Relaxed structures from a DFT study of Ti on Al's site paired with one Al vacancy in Al2Ti (Cmmm)

They can include metastable forms and reference structures, such as a clean host or a free molecule. Learned potentials proposed many of the starting structures, and made any amorphous part.

A periodic cell (Al62Ti33), relaxed in r2SCAN:
95
Lattice="-7.8275 0 7.9828 -7.8275 0 -7.9828 7.8275 -12.0748 0" pbc="T T T"
Al -0.007 -12.073 -5.983
Al -1.956 -9.995 -5.986
Al -3.912 -8.123 -5.986
Al -5.871 -6.032 -5.986
Al -3.914 -3.926 -5.996
Al -5.887 -2.084 -5.979
Al -1.956 -12.073 -3.984
Al 1.951 -12.07 -3.988
Ti -3.909 -10.184 -3.987
Ti -0.003 -10.184 -3.987
Ti -5.872 -7.931 -3.995
Ti -1.956 -7.932 -3.992
Al -3.913 -6.032 -4.006
Ti -5.878 -4.152 -3.988
Ti -1.956 -4.114 -4.029
Ti -7.839 -1.891 -3.972
Ti -3.909 -1.893 -4.008
Al 3.929 -12.072 -2.005
Al -5.868 -9.994 -1.996
Al -1.956 -10.005 -1.98
Al 1.957 -9.994 -1.996
Al -7.825 -8.118 -1.991
Al -3.913 -8.124 -2.001
Al 0.002 -8.124 -2.001
Al -9.783 -6.033 -1.984
Al -5.864 -6.045 -2
Al -1.956 -6.031 -2.007
Al 1.953 -6.045 -2
Al -7.817 -3.963 -2.006
Al -3.904 -3.956 -2.002
Al -0.008 -3.956 -2.002
Al -5.853 -2.075 -2.011
Al -1.956 -2.081 -2.002
Al -11.702 0.001 -1.962
Al -7.864 0.001 -1.962
Al -9.783 -2.067 -1.93
Al -5.876 -12.064 -0.005
Al 1.965 -12.064 -0.005
Ti -7.827 -10.182 -0.004
Ti -3.929 -10.175 -0.004
Ti 0.018 -10.175 -0.004
Ti 3.915 -10.182 -0.004
Ti -1.956 -7.965 -0.001
Ti -9.783 -7.923 0.007
Ti -5.863 -7.928 0.004
Ti 1.952 -7.928 0.004
Al -7.815 -6.034 0.008
Al -3.903 -6.045 -0.003
Al -0.008 -6.045 -0.003
Al 3.903 -6.034 0.008
Ti -5.843 -4.152 -0.01
Ti 1.932 -4.152 -0.01
Ti -9.783 -4.119 0.016
Ti -1.956 -4.145 0.002
Ti -11.824 -1.926 -0.016
Ti -7.742 -1.926 -0.016
Ti -3.914 -1.889 0.002
Ti 0.002 -1.889 0.002
Al -1.956 0.001 0.001
Ti -9.783 -1.977 1.889
Al -3.917 -12.069 1.964
Al 0.005 -12.069 1.964
Al 3.923 -12.073 2
Al -5.872 -9.997 1.996
Al -1.956 -10.024 1.984
Al 1.961 -9.997 1.996
Al -7.827 -8.123 1.997
Al -3.91 -8.126 1.999
Al -0.001 -8.126 1.999
Al -9.783 -6.042 1.992
Al -5.868 -6.032 1.997
Al -1.956 -6.043 1.996
Al -3.903 -3.955 2.002
Al -0.008 -3.955 2.002
Al -7.825 -3.926 1.987
Al -5.852 -2.084 2.004
Al -1.956 -2.08 2.002
Al 1.965 -12.07 3.994
Ti -3.917 -10.167 3.999
Ti 0.006 -10.167 3.999
Ti -5.867 -7.931 3.988
Ti -1.956 -7.935 3.994
Al -7.825 -6.032 3.977
Al -3.909 -6.041 3.996
Al -0.003 -6.041 3.996
Ti -5.861 -4.152 3.995
Ti -1.956 -4.143 4.004
Ti -7.83 -1.893 3.975
Ti -3.9 -1.891 4.011
Al -9.783 -0.005 3.962
Al -0.013 -12.072 5.978
Al -1.956 -9.989 5.988
Al -3.914 -8.118 5.992
Al -3.922 -3.963 5.977
Al -5.886 -2.075 5.971

A periodic cell (Al62Ti33), relaxed in r2SCAN:
95
Lattice="-7.8275 0 7.9828 -7.8275 0 -7.9828 7.8275 -12.0748 0" pbc="T T T"
Al -0.009 -12.07 -5.988
Al -1.958 -9.997 -5.988
Al -3.916 -8.128 -5.988
Al -1.964 -6.045 -5.988
Al -3.936 -3.937 -5.988
Al -5.818 -2.057 -5.988
Al 1.983 -12.07 -4.036
Ti -3.912 -10.184 -3.981
Ti 0.007 -10.183 -3.997
Ti -5.88 -7.935 -3.993
Ti -1.955 -7.927 -4.003
Al -3.924 -6.038 -4.003
Ti -5.885 -4.155 -3.971
Ti -1.97 -4.121 -4.018
Ti -7.811 -1.891 -4.008
Ti -3.937 -1.948 -3.967
Al -9.781 0 -3.99
Al -3.913 -12.07 -1.974
Al 0.002 -12.073 -1.999
Al 3.914 -12.07 -2.02
Al -5.869 -9.991 -1.989
Al -1.955 -9.995 -2
Al 1.958 -9.991 -2.004
Al -7.827 -8.12 -1.988
Al -3.913 -8.114 -2.006
Al 0 -8.12 -2.006
Al -9.782 -6.029 -1.984
Al -5.875 -6.044 -1.992
Al -1.955 -6.029 -2.009
Al 1.952 -6.044 -2.001
Al -7.831 -3.955 -1.996
Al -3.914 -3.966 -1.982
Al -0.003 -3.955 -1.998
Al -9.778 -2.085 -1.998
Al -5.879 -2.078 -1.99
Al -1.951 -2.085 -1.996
Al -5.844 -12.07 0.042
Al 1.96 -12.067 0.002
Ti -7.821 -10.183 0.003
Ti -3.909 -10.154 0.004
Ti 0.002 -10.169 -0.008
Ti 3.915 -10.184 -0.012
Ti -9.782 -7.927 0.009
Ti -5.859 -7.928 -0.002
Ti -1.962 -7.932 -0.012
Ti 1.947 -7.935 0
Al -7.823 -6.032 0.011
Al -3.909 -6.037 -0.002
Al -0.004 -6.042 -0.006
Al 3.903 -6.038 0.01
Ti 1.942 -4.155 -0.023
Ti -9.797 -4.121 0.024
Ti -5.862 -4.147 -0.002
Ti -1.951 -4.144 0.006
Ti -11.765 -1.948 -0.027
Ti -7.828 -1.89 0.005
Ti -3.91 -1.889 -0.011
Ti 0.017 -1.89 0.014
Al -9.806 -0.009 0.014
Al -1.954 0 -0.004
Al 0.001 -12.071 1.995
Al 3.921 -12.073 1.995
Al -5.84 -10.008 1.995
Al -1.972 -10.029 1.995
Al 1.958 -9.997 1.995
Al -3.907 -8.151 1.995
Al -7.814 -8.133 1.995
Al -0.014 -8.13 1.995
Al -5.869 -6.028 1.995
Al -1.957 -6.039 1.995
Al 1.954 -6.035 1.995
Al -7.838 -3.921 1.994
Al -3.908 -3.948 1.995
Al 0.014 -3.944 1.995
Al -5.866 -2.078 1.995
Al -1.955 -2.077 1.995
Ti -9.851 -2.006 1.994
Al 1.96 -12.067 3.988
Ti -3.91 -10.154 3.986
Ti 0.002 -10.169 3.998
Ti -5.859 -7.928 3.991
Ti -1.963 -7.932 4.002
Al -7.823 -6.032 3.978
Al -3.909 -6.037 3.991
Al -0.004 -6.042 3.996
Ti -5.862 -4.147 3.991
Ti -1.951 -4.144 3.984
Ti -7.829 -1.891 3.984
Ti -3.91 -1.889 4
Al -9.806 -0.008 3.975
Al 0.002 -12.073 5.989
Al -1.955 -9.994 5.989
Al -3.914 -8.114 5.996
Al -3.914 -3.965 5.971
Al -5.879 -2.078 5.979

A periodic cell (Al62Ti33), relaxed in r2SCAN:
95
Lattice="-7.8275 0 7.9828 -7.8275 0 -7.9828 7.8275 -12.0748 0" pbc="T T T"
Al -3.92 -6.035 -7.971
Al -0.004 -12.071 -5.989
Al -1.964 -10.005 -5.989
Al -3.915 -8.12 -5.989
Al -3.929 -3.943 -5.989
Al -5.874 -2.082 -5.989
Al -1.958 -12.071 -3.996
Al 1.952 -12.069 -3.997
Ti -3.916 -10.181 -3.993
Ti 0.001 -10.18 -3.99
Ti -5.876 -7.932 -3.995
Ti -1.955 -7.926 -4.007
Al -3.92 -6.035 -4.008
Ti -5.888 -4.147 -3.98
Ti -1.952 -4.127 -4.019
Ti -7.836 -1.894 -3.995
Ti -3.931 -1.899 -3.976
Al -3.907 -12.069 -1.999
Al -0.007 -12.071 -1.993
Al 3.921 -12.069 -1.997
Al -5.87 -10 -2.003
Al -1.955 -9.991 -1.999
Al 1.958 -10 -1.993
Al -7.827 -8.12 -1.991
Al -3.912 -8.121 -2.005
Al 0.001 -8.12 -2.005
Al -9.784 -6.03 -1.985
Al -5.87 -6.046 -1.999
Al -1.956 -6.03 -2.011
Al 1.958 -6.046 -1.997
Al -7.83 -3.958 -2.004
Al -3.91 -3.959 -1.997
Al -0.002 -3.958 -1.992
Al -9.784 -2.082 -1.992
Al -5.87 -2.073 -1.976
Al -1.956 -2.083 -2.004
Al -5.876 -12.069 0.001
Al 5.87 -12.072 -0.001
Ti -7.827 -10.181 -0.006
Ti -3.917 -10.171 -0.012
Ti 0.011 -10.173 -0.006
Ti 3.912 -10.181 -0.003
Ti -9.782 -7.926 0.011
Ti -5.865 -7.934 0.003
Ti -1.957 -7.931 -0.008
Ti 1.952 -7.932 -0.001
Al -7.814 -6.03 0.013
Al -3.913 -6.039 -0.001
Al -0.007 -6.039 -0.003
Ti -9.78 -4.127 0.023
Ti -5.848 -4.146 -0.028
Ti -1.964 -4.142 0.003
Ti 1.939 -4.147 -0.016
Ti -11.759 -1.898 -0.02
Ti -7.833 -1.912 -0.017
Ti -3.887 -1.906 -0.015
Ti -0.008 -1.894 -0.001
Al -9.782 -0.016 0.021
Al -5.861 -0.031 0.016
Al -5.866 -10 1.993
Al -1.949 -10.01 1.994
Al 1.955 -9.998 1.993
Al -7.823 -8.124 1.994
Al -3.909 -8.124 1.994
Al -0.005 -8.119 1.994
Al -9.765 -6.032 1.993
Al -5.869 -6.021 1.993
Al -1.972 -6.032 1.994
Al 1.954 -6.03 1.994
Al -0.006 -3.952 1.994
Al -7.761 -3.9 1.993
Al -3.955 -3.918 1.993
Ti -9.767 -2.07 1.993
Al -1.974 -2.073 1.993
Al -11.733 -0.008 1.993
Al -7.816 -0.038 1.993
Al -3.933 -0.023 1.993
Ti -3.917 -10.172 3.999
Ti 0.011 -10.173 3.993
Ti -5.865 -7.934 3.984
Ti -1.957 -7.931 3.995
Al -7.813 -6.03 3.974
Al -3.913 -6.039 3.988
Al -0.008 -6.039 3.99
Ti -5.847 -4.146 4.015
Ti -1.965 -4.142 3.983
Ti -7.833 -1.913 4.003
Ti -3.887 -1.905 4.002
Al -9.782 -0.017 3.966
Al -5.861 -0.031 3.97
Al -0.007 -12.071 5.979
Al -1.955 -9.991 5.986
Al -3.912 -8.121 5.992
Al -3.91 -3.958 5.984
Al -5.87 -2.073 5.963

A periodic cell (Al62Ti33), relaxed in r2SCAN:
95
Lattice="-7.8275 0 7.9828 -7.8275 0 -7.9828 7.8275 -12.0748 0" pbc="T T T"
Al -0.01 -12.073 -5.991
Al -1.956 -9.994 -5.99
Al -3.908 -8.118 -5.988
Al -5.857 -6.029 -5.989
Al -3.886 -3.928 -5.983
Al -5.883 -2.076 -5.983
Al 1.949 -12.072 -3.984
Ti -3.912 -10.185 -3.999
Ti 0.001 -10.185 -3.999
Ti -5.867 -7.925 -3.992
Ti -1.956 -7.944 -3.986
Al -3.908 -6.039 -3.998
Ti -5.865 -4.145 -3.996
Ti -1.956 -4.141 -3.992
Ti -7.824 -1.895 -3.996
Ti -3.934 -1.898 -4.01
Al -9.783 -0.004 -3.984
Al 3.933 -12.073 -2.014
Al -1.956 -10.05 -1.965
Al -5.871 -9.996 -2.001
Al 1.96 -9.996 -2.001
Al -7.829 -8.115 -1.997
Al -3.908 -8.13 -1.997
Al -0.003 -8.13 -1.997
Al -9.783 -6.033 -1.993
Al -5.868 -6.036 -1.997
Al -1.956 -6.044 -1.998
Al -3.911 -3.952 -2.004
Al 0 -3.952 -2.004
Al -7.822 -3.95 -2.003
Al -5.86 -2.073 -2.012
Al -1.956 -2.077 -2.041
Al -11.697 -0.003 -1.963
Al -7.869 -0.003 -1.963
Al -9.783 -2.038 -1.947
Al -5.897 -12.068 -0.013
Al 1.986 -12.068 -0.013
Al 5.872 -12.073 -0.009
Ti -7.836 -10.178 -0.009
Ti -3.948 -10.171 0.01
Ti 0.037 -10.171 0.009
Ti 3.925 -10.178 -0.009
Ti -9.783 -7.923 0.002
Ti -5.872 -7.923 0
Ti -1.956 -7.945 0.002
Ti 1.961 -7.923 -0.001
Al -11.733 -6.022 0.002
Al -7.833 -6.022 0.003
Al -3.91 -6.041 -0.001
Al -0.002 -6.041 0
Ti -9.783 -4.105 0.002
Ti -5.867 -4.145 -0.005
Ti -1.956 -4.143 -0.017
Ti 1.956 -4.145 -0.005
Ti -11.823 -1.922 -0.007
Ti -7.743 -1.922 -0.007
Ti -3.907 -1.888 -0.015
Ti -0.004 -1.888 -0.015
Ti -9.783 -0.065 0.099
Al 3.926 -12.073 1.992
Al -5.879 -9.996 2.002
Al -1.956 -10.014 1.995
Al 1.967 -9.996 2.002
Al -7.831 -8.118 1.995
Al -3.916 -8.118 2
Al 0.005 -8.118 2
Al -9.783 -6.022 1.993
Al -5.882 -6.029 1.994
Al -1.956 -6.03 1.993
Al -3.906 -3.955 1.992
Al -0.006 -3.955 1.991
Al -7.853 -3.928 2
Al -5.856 -2.076 2
Al -1.956 -2.081 1.987
Al -11.776 0.001 1.988
Al -7.79 0.001 1.988
Al -9.783 -0.026 3.909
Al 1.967 -12.072 3.999
Ti -3.924 -10.17 4.006
Ti 0.013 -10.17 4.006
Ti -5.871 -7.924 3.991
Ti -1.956 -7.932 3.984
Al -7.831 -6.039 3.985
Al -3.91 -6.033 3.989
Al -0.001 -6.033 3.989
Ti -5.874 -4.145 3.987
Ti -1.956 -4.126 4.008
Ti -7.804 -1.898 3.972
Ti -3.915 -1.895 3.986
Al -0.016 -12.073 5.969
Al -1.956 -9.995 5.977
Al -3.91 -8.115 5.986
Al -5.871 -6.036 5.985
Al -3.917 -3.95 5.98
Al -5.878 -2.073 5.971

A periodic cell (Al62Ti33), relaxed in r2SCAN:
95
Lattice="-7.8275 0 7.9828 -7.8275 0 -7.9828 7.8275 -12.0748 0" pbc="T T T"
Al -1.961 -9.983 -5.989
Al -3.91 -8.104 -5.989
Al -3.894 -3.945 -5.989
Al -5.866 -2.091 -5.989
Al -7.832 -0.002 -5.989
Al -1.966 -12.071 -4.005
Ti -3.913 -10.175 -3.993
Ti 0.003 -10.178 -3.997
Ti -5.877 -7.932 -3.994
Ti -1.95 -7.906 -4.013
Al -3.923 -6.038 -4.006
Ti -5.876 -4.151 -3.993
Ti -7.833 -1.893 -3.996
Ti -3.889 -1.92 -4.005
Al -5.856 -0.004 -4.015
Ti -1.989 -4.128 -3.937
Al -0.004 -12.053 -2.02
Al -5.866 -9.985 -1.987
Al -1.956 -9.984 -2.003
Al 1.961 -9.985 -2.008
Al -7.833 -8.107 -1.986
Al -3.912 -8.119 -1.999
Al -0.005 -8.107 -2.009
Al -5.875 -6.041 -1.998
Al -1.966 -6.041 -1.992
Al 1.952 -6.041 -1.997
Al -7.825 -3.962 -2.011
Al -3.927 -3.96 -1.984
Al 0.002 -3.962 -1.983
Al -9.797 -2.078 -2.023
Al -5.859 -2.071 -2.023
Al -1.97 -2.078 -1.972
Al -11.728 -0.001 -1.991
Al -3.901 -0.001 -2.003
Ti -9.816 -4.128 -0.058
Ti -7.8 -1.871 -0.111
Al 1.96 -12.056 -0.006
Al 5.861 -12.071 0.01
Ti -7.825 -10.178 0.002
Ti -3.898 -10.187 0.003
Ti 0.002 -10.171 -0.012
Ti 3.914 -10.175 -0.002
Ti -9.778 -7.906 0.018
Ti -5.877 -7.929 0.002
Ti -1.959 -7.93 0
Ti 1.951 -7.932 0
Al -7.828 -6.004 -0.003
Al -3.925 -6.039 0.004
Al -0.007 -6.038 -0.001
Al 3.905 -6.038 0.011
Ti 1.951 -4.151 -0.002
Ti -5.872 -4.133 -0.016
Ti -1.976 -4.145 0.005
Ti -11.716 -1.919 0.01
Ti -3.944 -1.893 0.017
Ti -0.006 -1.893 0.001
Al -13.684 -0.004 0.02
Al -9.763 -0.038 0.032
Al 3.887 -12.072 1.994
Al -5.857 -10.003 1.994
Al -1.947 -9.998 1.994
Al 1.955 -9.989 1.994
Al -7.824 -8.115 1.994
Al -3.92 -8.113 1.994
Al -0.004 -8.118 1.994
Al -9.743 -5.956 1.994
Al -5.898 -6.017 1.994
Al -1.964 -6.038 1.994
Al 1.957 -6.035 1.994
Al -3.954 -3.954 1.994
Al -0.008 -3.952 1.994
Ti -9.526 -2.285 1.994
Al -6 -2.14 1.994
Al -1.973 -2.082 1.994
Al -11.67 -0.045 1.994
Al -7.828 -0.023 1.994
Al 1.96 -12.056 3.994
Ti -3.898 -10.187 3.985
Ti 0.002 -10.171 4
Ti -5.877 -7.929 3.986
Ti -1.959 -7.931 3.988
Al -7.828 -6.003 3.991
Al -3.925 -6.039 3.984
Al -0.007 -6.038 3.989
Ti -5.872 -4.134 4.005
Ti -1.976 -4.145 3.983
Ti -3.944 -1.893 3.971
Al -9.762 -0.038 3.956
Ti -7.8 -1.871 4.099
Al -0.004 -12.053 6.008
Al -1.955 -9.984 5.991
Al -3.912 -8.119 5.987
Al -1.966 -6.041 5.98
Al -3.927 -3.96 5.972
Al -5.859 -2.071 6.011

A periodic cell (Al62Ti33), relaxed in r2SCAN:
95
Lattice="-7.8275 0 7.9828 -7.8275 0 -7.9828 7.8275 -12.0748 0" pbc="T T T"
Al 0.006 -12.073 -5.989
Al -1.96 -9.979 -5.989
Al -3.906 -8.106 -5.989
Al -5.847 -6.04 -5.989
Al -3.781 -3.888 -5.989
Al -5.83 -2.088 -5.989
Al -1.963 -12.071 -4.01
Ti -3.915 -10.176 -3.995
Ti 0.003 -10.171 -4.007
Ti -5.869 -7.935 -3.995
Ti -1.949 -7.907 -4.003
Al -3.913 -6.048 -3.997
Ti -5.836 -4.149 -4.014
Ti -7.816 -1.888 -4.008
Ti -3.885 -1.917 -3.988
Al -5.851 -0.001 -4.011
Ti -2.001 -4.154 -3.84
Al -9.8 -2.075 -2.051
Al 0.004 -12.048 -2.034
Al -5.869 -9.986 -1.987
Al -1.953 -9.993 -1.998
Al 1.959 -9.986 -2.008
Al -7.831 -8.115 -1.996
Al -3.913 -8.126 -1.989
Al -0.003 -8.116 -1.998
Al -1.963 -6.062 -1.962
Al -5.876 -6.036 -2
Al 1.952 -6.036 -1.995
Al -7.812 -3.964 -2.049
Al -3.935 -3.96 -1.963
Al -5.848 -2.077 -2.035
Al -11.733 -0.001 -1.998
Al -3.905 -0.001 -1.996
Al 0.015 -3.964 -1.946
Al -1.973 -2.075 -1.944
Ti -9.828 -4.154 -0.155
Ti -7.783 -1.881 -0.161
Al 1.957 -12.061 -0.002
Al 5.864 -12.071 0.016
Ti -7.825 -10.171 0.012
Ti -3.893 -10.195 0.005
Ti -0.005 -10.2 0.006
Ti 3.913 -10.176 0.001
Ti -9.777 -7.906 0.009
Ti -5.887 -7.919 0.004
Ti -1.958 -7.941 0.012
Ti 1.959 -7.935 0.001
Al -7.843 -5.981 0.002
Al -3.932 -6.038 0.014
Al 0.006 -6.04 0.014
Al 3.914 -6.048 0.002
Ti -5.899 -4.122 -0.007
Ti -1.97 -4.149 0.013
Ti 1.992 -4.149 0.019
Ti -11.712 -1.917 -0.007
Ti -3.951 -1.889 0.021
Ti 0.011 -1.888 0.013
Al -9.764 -0.06 0.012
Al -13.678 -0.001 0.016
Al 3.889 -12.071 1.994
Al -5.856 -9.999 1.994
Al -1.948 -10.01 1.994
Al 1.951 -10.005 1.994
Al -7.832 -8.103 1.994
Al -3.924 -8.115 1.994
Al 0.004 -8.131 1.994
Al -5.912 -6.008 1.994
Al -1.962 -6.04 1.994
Al -9.724 -5.909 1.994
Al -3.956 -3.95 1.994
Al 0.01 -3.949 1.994
Ti -8.841 -2.963 1.993
Al -6.01 -2.149 1.994
Al -1.97 -2.087 1.994
Al -7.878 -0.122 1.994
Al -11.692 -0.036 1.994
Al 1.957 -12.061 3.99
Ti -3.893 -10.195 3.983
Ti -0.005 -10.2 3.982
Ti -5.887 -7.919 3.984
Ti -1.958 -7.941 3.976
Al -7.843 -5.982 3.986
Al -3.932 -6.038 3.974
Al 0.006 -6.04 3.974
Ti -5.898 -4.122 3.995
Ti -1.971 -4.149 3.975
Ti -3.951 -1.888 3.968
Al -9.765 -0.06 3.976
Ti -7.783 -1.881 4.149
Al 0.004 -12.048 6.022
Al -1.953 -9.993 5.986
Al -3.913 -8.126 5.977
Al -1.963 -6.062 5.95
Al -3.936 -3.96 5.95
Al -5.848 -2.077 6.023

A periodic cell (Al62Ti33), relaxed in r2SCAN:
95
Lattice="-7.8275 0 7.9828 -7.8275 0 -7.9828 7.8275 -12.0748 0" pbc="T T T"
Al -0.006 -12.071 -5.99
Al -1.958 -9.992 -5.985
Al -3.915 -8.117 -5.986
Al -3.931 -3.955 -5.983
Al -5.874 -2.088 -5.988
Al -1.955 -12.073 -3.993
Al 1.951 -12.066 -3.998
Ti -3.911 -10.182 -3.99
Ti -0.002 -10.177 -3.993
Ti -5.881 -7.929 -3.989
Ti -1.95 -7.922 -4.011
Al -3.923 -6.036 -4.005
Ti -5.895 -4.154 -3.977
Ti -1.95 -4.136 -4.028
Ti -7.831 -1.896 -3.991
Ti -3.934 -1.896 -3.984
Al -3.906 -12.071 -1.998
Al -0.007 -12.071 -1.994
Al 3.922 -12.071 -2.003
Al -5.869 -9.986 -2.001
Al -1.956 -9.986 -2.001
Al 1.957 -9.984 -1.999
Al -7.829 -8.106 -1.968
Al -3.913 -8.111 -2.009
Al 0.001 -8.115 -2.003
Al -5.924 -6.043 -1.959
Al -1.956 -6.029 -2.013
Al -7.826 -3.965 -1.977
Al -3.913 -3.964 -1.999
Al 0.001 -3.959 -1.994
Al -9.786 -2.086 -1.993
Al -5.867 -2.075 -2.001
Al -1.955 -2.09 -2.009
Al -9.736 -6.029 -1.946
Al -5.879 -12.063 0.001
Al 1.961 -12.069 0.003
Al 5.873 -12.071 -0.002
Ti -7.83 -10.157 -0.006
Ti -3.917 -10.173 -0.013
Ti 0.002 -10.169 -0.012
Ti 3.917 -10.184 -0.007
Ti -5.842 -7.952 -0.003
Ti -9.806 -7.947 0.01
Ti -1.967 -7.922 -0.01
Ti 1.962 -7.926 0
Al -11.726 -6.035 0.013
Al -3.929 -6.04 -0.006
Al -0.004 -6.039 -0.007
Ti -1.967 -4.151 -0.002
Ti 1.949 -4.156 -0.01
Ti -9.798 -4.107 0.032
Ti -5.828 -4.129 -0.01
Ti -11.761 -1.895 -0.013
Ti -7.807 -1.923 -0.01
Ti -3.909 -1.888 -0.001
Ti -0.002 -1.894 0
Al -9.782 -0.018 0.018
Al 3.921 -12.07 1.996
Al -5.865 -9.994 1.996
Al -1.956 -9.994 1.994
Al 1.953 -9.992 1.995
Al -7.823 -8.116 1.974
Al -3.909 -8.113 1.996
Al -0.005 -8.117 1.992
Al -9.727 -6.045 1.955
Al -5.926 -6.032 1.95
Al -1.956 -6.039 1.995
Al 1.954 -6.034 1.995
Al -3.908 -3.962 1.996
Al -0.005 -3.957 1.992
Al -7.804 -3.949 1.978
Ti -9.793 -2.072 1.993
Al -5.863 -2.084 1.998
Al -1.956 -2.084 1.995
Al -11.734 -0.004 1.996
Al -7.838 -0.005 1.992
Al 1.961 -12.066 3.984
Ti -3.915 -10.169 3.999
Ti 0.001 -10.164 4.003
Ti -5.869 -7.928 3.982
Ti -1.954 -7.925 4.002
Al -7.816 -6.035 3.98
Al -3.91 -6.039 3.993
Al -0.005 -6.04 3.995
Ti -5.855 -4.153 3.993
Ti -1.951 -4.148 3.994
Ti -7.807 -1.901 3.994
Ti -3.909 -1.892 3.988
Al -9.783 -0.015 3.966
Al -0.008 -12.071 5.983
Al -1.959 -9.988 5.983
Al -3.912 -8.11 5.991
Al -5.867 -6.043 5.985
Al -3.912 -3.963 5.981
Al -5.871 -2.079 5.982

A periodic cell (Al62Ti33), relaxed in r2SCAN:
95
Lattice="-7.8275 0 7.9828 -7.8275 0 -7.9828 7.8275 -12.0748 0" pbc="T T T"
Al -0.004 -12.069 -5.99
Al -1.957 -10 -5.983
Al -3.92 -8.119 -5.994
Al -3.939 -3.95 -5.986
Al -5.875 -2.086 -5.988
Al -1.957 -12.065 -3.992
Al 1.95 -12.066 -3.999
Ti -3.915 -10.175 -3.989
Ti 0.002 -10.175 -3.989
Ti -5.886 -7.929 -3.987
Ti -1.957 -7.918 -4.022
Al -3.927 -6.035 -4.009
Ti -5.904 -4.154 -3.972
Ti -1.957 -4.14 -4.032
Ti -7.837 -1.889 -4.002
Ti -3.942 -1.902 -3.98
Al -7.87 -6.041 -3.937
Al -3.902 -12.067 -1.995
Al -0.012 -12.067 -1.995
Al -5.882 -9.975 -1.997
Al -1.957 -9.98 -1.999
Al 1.968 -9.975 -1.998
Al -7.86 -8.097 -1.992
Al -3.911 -8.112 -2.005
Al -0.003 -8.112 -2.005
Al -5.863 -6.044 -1.996
Al -1.957 -6.03 -2.011
Al 1.949 -6.044 -1.996
Al -7.861 -3.976 -1.996
Al -3.913 -3.963 -1.994
Al -0.001 -3.963 -1.994
Al -9.784 -2.102 -1.994
Al -5.883 -2.086 -1.998
Al -1.957 -2.096 -2.008
Al -3.903 -0.001 -2
Al -5.875 -12.066 0.002
Al 1.962 -12.066 0.002
Ti -7.836 -10.184 -0.001
Ti -3.92 -10.165 -0.013
Ti 0.007 -10.165 -0.013
Ti 3.922 -10.184 -0.001
Ti -9.784 -7.965 0.001
Ti -5.873 -7.929 -0.007
Ti -1.957 -7.922 0.008
Ti 1.96 -7.929 -0.007
Al -7.85 -6.034 -0.034
Al -3.911 -6.039 -0.001
Al -0.003 -6.039 -0.002
Ti -5.864 -4.154 -0.018
Ti 1.95 -4.154 -0.018
Ti -9.784 -4.075 0.033
Ti -1.957 -4.149 0.015
Ti -11.754 -1.896 -0.005
Ti -7.814 -1.896 -0.005
Ti -3.916 -1.897 -0.002
Ti 0.002 -1.897 -0.002
Al -9.784 -0.015 0.019
Al -1.957 -0.004 -0.005
Al 3.918 -12.069 1.993
Al -5.868 -9.992 1.993
Al -1.957 -10.006 1.986
Al 1.954 -9.992 1.993
Al -7.821 -8.119 1.989
Al -3.913 -8.118 1.996
Al -0.001 -8.118 1.996
Al -9.784 -6.042 1.956
Al -5.867 -6.033 1.995
Al -1.957 -6.037 2.03
Al 1.953 -6.033 1.995
Al -7.802 -3.95 1.997
Al -3.912 -3.956 1.996
Al -0.001 -3.956 1.996
Ti -9.784 -2.068 2.004
Al -5.867 -2.086 1.995
Al -1.957 -2.073 1.983
Al -11.735 -0.005 1.994
Al -7.834 -0.005 1.994
Al 1.964 -12.066 3.984
Ti -3.91 -10.174 3.992
Ti -0.004 -10.174 3.993
Ti -1.957 -7.974 3.993
Ti -5.855 -7.929 3.996
Al -7.815 -6.035 3.974
Al -3.871 -6.041 4.045
Ti -5.837 -4.154 4.011
Ti -1.957 -4.098 3.986
Ti -7.8 -1.902 4.003
Ti -3.904 -1.889 3.98
Al -9.784 -0.022 3.972
Al -1.957 -9.971 5.985
Al -3.881 -8.097 5.991
Al -3.881 -3.976 5.987
Al -5.858 -2.086 5.985
Al -7.838 0 5.983
Al -3.891 -6.034 7.949
